Relaxed surfaces of SrBaHgSn (P4/nmm)

Miller indices refer to the conventional cell with roughly a = 5.8 Å, c = 8.2 Å. A slab's termination, or an adsorbate's site, needn't be the most stable one. Unless it was free, the lattice is the bulk crystal's, which may come from another functional.

A (101) slab (6 Ba, 6 Hg, 6 Sn and 6 Sr atoms), relaxed in r2SCAN:
24
Lattice="5.8246 0 0 0 10.0881 0 0 0 29.8181" pbc="T T F"
Hg 4.368 2.654 8.076
Ba 4.368 9.317 8.94
Sr 1.456 4.163 8.979
Sn 4.368 5.778 9.99
Sn 1.456 0.926 10.21
Sr 4.368 2.546 11.402
Ba 1.456 7.537 11.379
Hg 1.456 4.038 12.368
Hg 4.368 9.417 12.577
Sr 1.456 0.832 13.733
Ba 4.368 5.894 13.729
Sn 4.368 2.398 14.826
Sn 1.456 7.688 14.992
Ba 1.456 4.192 16.089
Sr 4.368 9.255 16.085
Hg 1.456 0.67 17.241
Hg 4.368 6.049 17.45
Ba 4.368 2.549 18.439
Sr 1.456 7.541 18.416
Sn 4.368 9.16 19.608
Sn 1.456 4.309 19.828
Sr 4.368 5.923 20.839
Ba 1.456 0.77 20.878
Hg 1.456 7.432 21.742

A (100) slab (6 Ba, 6 Hg, 6 Sn and 6 Sr atoms), relaxed in r2SCAN:
24
Lattice="5.8246 0 0 0 8.2368 0 0 0 30.3616" pbc="T T F"
Ba 1.456 4.193 7.804
Sr 1.456 8.17 7.917
Sn 4.368 6.373 8.015
Hg 4.368 1.776 8.065
Sn 1.456 1.928 10.675
Hg 1.456 6.348 10.673
Ba 4.368 4.125 10.833
Sr 4.368 8.222 10.91
Sr 1.456 0.004 13.653
Ba 1.456 4.118 13.656
Hg 4.368 1.858 13.847
Sn 4.368 6.326 13.82
Sn 1.456 1.911 16.542
Hg 1.456 6.379 16.515
Ba 4.368 4.119 16.706
Sr 4.368 8.233 16.708
Sr 1.456 0.014 19.451
Ba 1.456 4.112 19.529
Hg 4.368 1.889 19.688
Sn 4.368 6.309 19.686
Sn 1.456 1.864 22.346
Hg 1.456 6.461 22.296
Sr 4.368 0.067 22.445
Ba 4.368 4.043 22.558

A (201) slab (8 Ba, 8 Hg, 8 Sn and 8 Sr atoms), relaxed in r2SCAN:
32
Lattice="5.8246 0 0 0 17.4729 0 0 0 28.0121" pbc="T T F"
Hg 4.368 4.544 8.275
Sr 1.456 6.068 8.592
Sn 4.368 7.869 9.305
Ba 1.456 9.995 9.705
Ba 4.368 1.499 9.854
Hg 4.368 12.193 10.645
Sn 1.456 3.454 10.728
Sr 1.456 14.228 11.206
Sr 4.368 5.28 11.55
Hg 1.456 7.049 11.777
Sn 4.368 15.95 11.791
Ba 1.456 0.504 12.711
Ba 4.368 9.163 12.691
Sn 1.456 11.342 13.057
Hg 4.368 2.518 13.449
Sr 4.368 13.148 13.879
Sr 1.456 4.324 14.133
Hg 1.456 14.954 14.563
Sn 4.368 6.13 14.955
Ba 1.456 8.309 15.321
Ba 4.368 16.968 15.301
Sn 1.456 1.522 16.221
Hg 4.368 10.423 16.235
Sr 1.456 12.192 16.462
Sr 4.368 3.244 16.806
Sn 4.368 14.018 17.284
Hg 1.456 5.279 17.367
Ba 1.456 15.973 18.158
Ba 4.368 7.477 18.307
Sn 1.456 9.603 18.707
Sr 4.368 11.404 19.42
Hg 1.456 12.928 19.737

A (112) slab (8 Ba, 8 Hg, 8 Sn and 8 Sr atoms), relaxed in r2SCAN:
32
Lattice="8.2373 0 0 0 11.6489 0 0 0 24.8416" pbc="T T F"
Ba 2.106 2.91 7.971
Ba 6.131 2.91 7.971
Sr 2.151 8.669 8.04
Sr 6.086 8.669 8.04
Sn 4.119 11.523 8.105
Hg 0 11.539 8.189
Hg 0 5.87 8.295
Sn 4.119 5.853 8.333
Hg 4.119 8.608 10.737
Sn 0 8.653 10.696
Sn 0 3.019 10.878
Hg 4.119 3.087 10.867
Sr 2.054 5.844 11.069
Sr 6.183 5.844 11.069
Ba 2.083 11.629 11.051
Ba 6.154 11.629 11.051
Sr 2.065 2.892 13.773
Sr 6.172 2.892 13.773
Ba 2.036 8.755 13.791
Ba 6.201 8.755 13.791
Hg 0 5.648 13.974
Sn 4.119 5.717 13.964
Hg 0 0.127 14.104
Sn 4.119 0.083 14.146
Sn 0 2.883 16.509
Hg 4.119 2.866 16.547
Hg 4.119 8.846 16.652
Sn 0 8.862 16.736
Sr 1.968 0.066 16.802
Sr 6.27 0.066 16.802
Ba 2.012 5.826 16.871
Ba 6.225 5.826 16.871
